Relaxed crystal structures

YOs4P12 (Im-3), relaxed in r2SCAN:
{"group": "Im-3", "cell": {"a": 8.079}, "sites": [["Y", "2a", 0, 0, 0], ["Os", "8c", 0.25, 0.25, 0.25], ["P", "24g", 0, 0.1423, 0.3564]]}

LuFe4P12 (Im-3), relaxed in r2SCAN:
{"group": "Im-3", "cell": {"a": 7.74}, "sites": [["Lu", "2a", 0, 0, 0], ["Fe", "8c", 0.25, 0.25, 0.25], ["P", "24g", 0, 0.1493, 0.3515]]}

LiFe2Co2P12 (C2/m), relaxed in r2SCAN:
{"group": "C2/m", "cell": {"a": 10.891, "b": 7.726, "c": 7.724, "beta": 134.83}, "sites": [["Li", "2a", 0, 0, 0], ["Fe", "4e", 0.25, 0.25, 0], ["Co", "4f", 0.25, 0.25, 0.5], ["P", "8j", 0.351, 0.1466, 0.3492], ["P", "8j", 0.0014, 0.3509, 0.8548], ["P", "4i", 0.1472, 0, 0.7968], ["P", "4i", 0.1461, 0, 0.4976]]}

LiCo2Ru2P12 (C2/m), relaxed in r2SCAN:
{"group": "C2/m", "cell": {"a": 11.053, "b": 7.887, "c": 7.888, "beta": 134.45}, "sites": [["Li", "2a", 0, 0, 0], ["Ru", "4e", 0.25, 0.25, 0], ["Co", "4f", 0.25, 0.25, 0.5], ["P", "8j", 0.3544, 0.1436, 0.3601], ["P", "8j", 0.9932, 0.3543, 0.8499], ["P", "4i", 0.1405, 0, 0.7817], ["P", "4i", 0.1463, 0, 0.4965]]}

LiFe2Rh2P12 (C2/m), relaxed in r2SCAN:
{"group": "C2/m", "cell": {"a": 11.102, "b": 7.883, "c": 7.879, "beta": 134.71}, "sites": [["Li", "2a", 0, 0, 0], ["Rh", "4e", 0.25, 0.25, 0], ["Fe", "4f", 0.25, 0.25, 0.5], ["P", "8j", 0.3541, 0.1433, 0.3644], ["P", "8j", 0.9898, 0.3543, 0.8464], ["P", "4i", 0.139, 0, 0.7786], ["P", "4i", 0.1469, 0, 0.4949]]}

LiFe3PdP12 (R-3), relaxed in r2SCAN:
{"group": "R-3", "cell": {"a": 11.083, "c": 6.758}, "sites": [["Li", "3a", 0, 0, 0], ["Pd", "3b", 0, 0, 0.5], ["Fe", "9d", 0.5, 0, 0.5], ["P", "18f", 0.1762, 0.196, 0.3232], ["P", "18f", 0.0675, 0.2814, 0.1337]]}

LiFe3NiP12 (R-3), relaxed in r2SCAN:
{"group": "R-3", "cell": {"a": 10.931, "c": 6.727}, "sites": [["Li", "3a", 0, 0, 0], ["Ni", "3b", 0, 0, 0.5], ["Fe", "9d", 0.5, 0, 0.5], ["P", "18f", 0.1699, 0.1889, 0.3287], ["P", "18f", 0.0677, 0.2824, 0.1344]]}

LiReCo3P12 (R-3), relaxed in r2SCAN:
{"group": "R-3", "cell": {"a": 11.163, "c": 6.702}, "sites": [["Li", "3a", 0, 0, 0], ["Re", "3b", 0, 0, 0.5], ["Co", "9d", 0.5, 0, 0.5], ["P", "18f", 0.1708, 0.1919, 0.326], ["P", "18f", 0.0675, 0.282, 0.1355]]}

LiMn2Ni2P12 (P21/m), relaxed in r2SCAN:
{"group": "P2_1/m", "cell": {"a": 7.811, "b": 7.806, "c": 7.831, "beta": 90.87}, "sites": [["Li", "2e", 0.2124, 0.25, 0.2166], ["Mn", "2a", 0, 0, 0], ["Mn", "2d", 0.5, 0, 0.5], ["Ni", "2b", 0.5, 0, 0], ["Ni", "2c", 0, 0, 0.5], ["P", "2e", 0.0998, 0.25, 0.8993], ["P", "2e", 0.1047, 0.25, 0.6025], ["P", "2e", 0.3939, 0.25, 0.6025], ["P", "2e", 0.3946, 0.25, 0.8973], ["P", "4f", 0.1012, 0.603, 0.7567], ["P", "4f", 0.2447, 0.6006, 0.1058], ["P", "4f", 0.2539, 0.601, 0.3946], ["P", "4f", 0.3978, 0.6058, 0.7476]]}

LiMn2Ni2P12 (Cm), no spin, relaxed in r2SCAN:
{"group": "Cm", "cell": {"a": 10.938, "b": 7.817, "c": 7.797, "beta": 134.58}, "sites": [["Li", "2a", 0.0355, 0, 0], ["Mn", "4b", 0.2619, 0.2488, 0.0024], ["Ni", "4b", 0.263, 0.2502, 0.5028], ["P", "4b", 0.3662, 0.1458, 0.35], ["P", "4b", 0.6625, 0.1452, 0.6593], ["P", "4b", 0.0175, 0.3513, 0.8629], ["P", "4b", 1.0078, 0.3519, 0.1431], ["P", "2a", 0.1603, 0, 0.7981], ["P", "2a", 0.8649, 0, 0.2001], ["P", "2a", 0.1567, 0, 0.498], ["P", "2a", 0.8673, 0, 0.5012]]}

LiFe2Ir2P12 (C2/m), relaxed in r2SCAN:
{"group": "C2/m", "cell": {"a": 11.119, "b": 7.901, "c": 7.889, "beta": 134.73}, "sites": [["Li", "2a", 0, 0, 0], ["Ir", "4e", 0.25, 0.25, 0], ["Fe", "4f", 0.25, 0.25, 0.5], ["P", "8j", 0.3536, 0.143, 0.3641], ["P", "8j", 0.9898, 0.354, 0.8467], ["P", "4i", 0.1385, 0, 0.7783], ["P", "4i", 0.147, 0, 0.4949]]}
